Relaxed structures from a DFT study of gaseous (COF)2; name: oxalyl fluoride

They can include metastable forms and fragments. An ion may have rearranged or come apart. Learned potentials proposed many of the starting structures.

The neutral form of the molecule with SMILES FC(=O)C(F)=O (2 C, 2 F and 2 O atoms, singlet), relaxed in ωB97X-D3(BJ):
6
pbc="F F F"
F 1.406 -0.3 -0.991
C 0.759 0.004 0.127
O 1.29 0.239 1.15
C -0.759 -0.004 -0.127
F -1.406 0.302 0.991
O -1.29 -0.242 -1.149

The cation of the molecule with SMILES FC(=O)C(F)=O (2 C, 2 F and 2 O atoms, charge +1, doublet), relaxed in ωB97X-D3(BJ):
6
pbc="F F F"
F 1.115 -0.384 -1.316
C 0.862 -0.063 -0.122
O 1.496 0.163 0.828
C -0.862 0.063 0.122
F -1.115 0.383 1.316
O -1.496 -0.163 -0.828

The anion of the molecule with SMILES FC(=O)C(F)=O (2 C, 2 F and 2 O atoms, charge -1, doublet), relaxed in ωB97X-D3(BJ):
6
pbc="F F F"
F 1.411 -0.322 -1.032
C 0.699 0.011 0.126
O 1.34 0.26 1.14
C -0.699 -0.01 -0.126
F -1.411 0.32 1.033
O -1.339 -0.258 -1.14

The neutral form of the molecule with SMILES O=[C]C(=O)F (2 C, 1 F and 2 O atoms, doublet), relaxed in ωB97X-D3(BJ):
5
pbc="F F F"
O 1.89 -0.067 -0.248
C 0.902 -0.117 0.371
C -0.542 0.11 0.012
O -1.107 1.144 0.05
F -1.142 -1.069 -0.186

The cation of the molecule with SMILES O=[C]C(=O)F (2 C, 1 F and 2 O atoms, charge +1, singlet), relaxed in ωB97X-D3(BJ):
5
pbc="F F F"
O 2.023 -0.036 0.025
C 0.918 -0.082 0.011
C -0.672 0.071 -0.007
O -1.091 1.149 0.01
F -1.179 -1.102 -0.038

The anion of the molecule with SMILES O=[C]C(=O)F (2 C, 1 F and 2 O atoms, charge -1, singlet), relaxed in ωB97X-D3(BJ):
5
pbc="F F F"
O 1.977 -1.619 0.676
C 2.016 -0.486 0.799
C -1.64 0.893 -1.139
O -2.437 1.043 -0.337
F 0.084 0.168 0.001

The neutral form of the molecule with SMILES O=C(F)[C]F (2 C, 2 F and 1 O atoms, singlet), relaxed in ωB97X-D3(BJ):
5
pbc="F F F"
O -1.147 -0.982 -0.325
C -0.505 -0.047 0
F -0.958 1.216 -0.027
C 0.865 -0.117 0.653
F 1.745 -0.07 -0.301

The cation of the molecule with SMILES O=C(F)[C]F (2 C, 2 F and 1 O atoms, charge +1, doublet), relaxed in ωB97X-D3(BJ):
5
pbc="F F F"
O -0.634 1.18 0.562
C -0.584 0.103 0.119
F -1.455 -0.732 -0.301
C 0.876 -0.52 0.117
F 1.796 -0.03 -0.497
